Relaxed structures: W(110) on HfO2(111) (baddeleyite structure)

The metal film is strained to fit the substrate, and the learned potential PET-MAD placed it. DFT then relaxed the substrate's upper half and the film's two nearest planes, with the rest of the film rigid.

The substrate's slab alone (12 Hf and 24 O atoms), relaxed in r2SCAN+rVV10:
36
Lattice="7.2666 0 0 -3.1012 6.7019 0 0 0 27.3299" pbc="T T F"
O 3.306 3.54 5.5
O -1.061 2.864 5.762
O 1.013 5.406 5.832
O -2.454 6.222 6.023
Hf 2.962 5.239 6.432
Hf -0.739 4.831 6.506
Hf 4.325 2.302 6.684
Hf 0.366 1.568 6.77
O 5.73 0.674 7.08
O 2.417 1.566 7.152
O 4.611 4.088 7.614
O 0.294 3.426 7.744
O -0.493 5.786 8.301
O 2.439 5.121 8.471
O 0.431 0.906 8.705
O 4.34 1.839 8.887
Hf 5.83 0.379 9.336
Hf 2.438 0.87 9.251
Hf 0.58 4.411 9.484
Hf 3.976 3.911 9.625
O 2.12 2.938 9.939
O -1.277 3.876 10.133
O 0.872 6.367 10.354
O 3.803 5.709 10.532
O 6.12 1.36 11.089
O 1.801 0.697 11.213
O 4.008 3.23 11.7
O 0.701 4.105 11.739
Hf 2.099 2.476 12.145
Hf -1.201 3.216 12.067
Hf 4.056 6.66 12.323
Hf 0.361 6.244 12.393
O -1.483 5.262 12.806
O 2.307 6.079 13.001
O 0.22 1.923 13.073
O 3.118 1.24 13.326

The strained film alone (28 W atoms), relaxed in r2SCAN+rVV10:
28
Lattice="7.2666 0 0 -3.1012 6.7019 0 0 0 27.3299" pbc="T T F"
W 1.024 0.579 15.565
W 3.695 1.537 15.565
W -0.9 2.494 15.565
W 1.771 3.451 15.565
W 4.442 4.409 15.565
W -0.153 5.366 15.565
W 2.518 6.324 15.565
W 3.322 0.101 17.735
W 5.993 1.058 17.735
W 1.398 2.016 17.735
W 4.069 2.973 17.735
W -0.526 3.931 17.735
W 2.145 4.888 17.735
W -2.45 5.846 17.735
W 1.025 0.581 19.993
W 3.697 1.538 19.993
W -0.899 2.495 19.993
W 1.772 3.453 19.993
W 4.444 4.41 19.993
W -0.152 5.368 19.993
W 2.519 6.325 19.993
W 3.323 0.102 22.228
W 5.994 1.059 22.228
W 1.399 2.017 22.228
W 4.07 2.974 22.228
W -0.525 3.932 22.228
W 2.146 4.889 22.228
W -2.45 5.846 22.228
